Relaxed surfaces of YTe3 (I41/amd)

Miller indices refer to the conventional cell with roughly a = 4.3 Å, c = 51.5 Å. A slab's termination, or an adsorbate's site, needn't be the most stable one. Unless it was free, the lattice is the bulk crystal's, which may come from another functional.

A (001) slab (12 Te and 4 Y atoms), relaxed in r2SCAN+rVV10:
16
Lattice="4.3146 0 0 0 4.3146 0 0 0 37.3538" pbc="T T F"
Te 2.157 0 7.651
Te 0 2.157 7.65
Y 0 0 10.168
Te 2.157 2.157 11.085
Te 0 0 13.358
Y 2.157 2.157 14.275
Te 2.157 0 16.792
Te 0 2.157 16.793
Te 0 0 20.562
Te 2.157 2.157 20.56
Y 0 2.157 23.078
Te 2.157 0 23.996
Te 0 2.157 26.268
Y 2.157 0 27.186
Te 0 0 29.703
Te 2.157 2.157 29.704
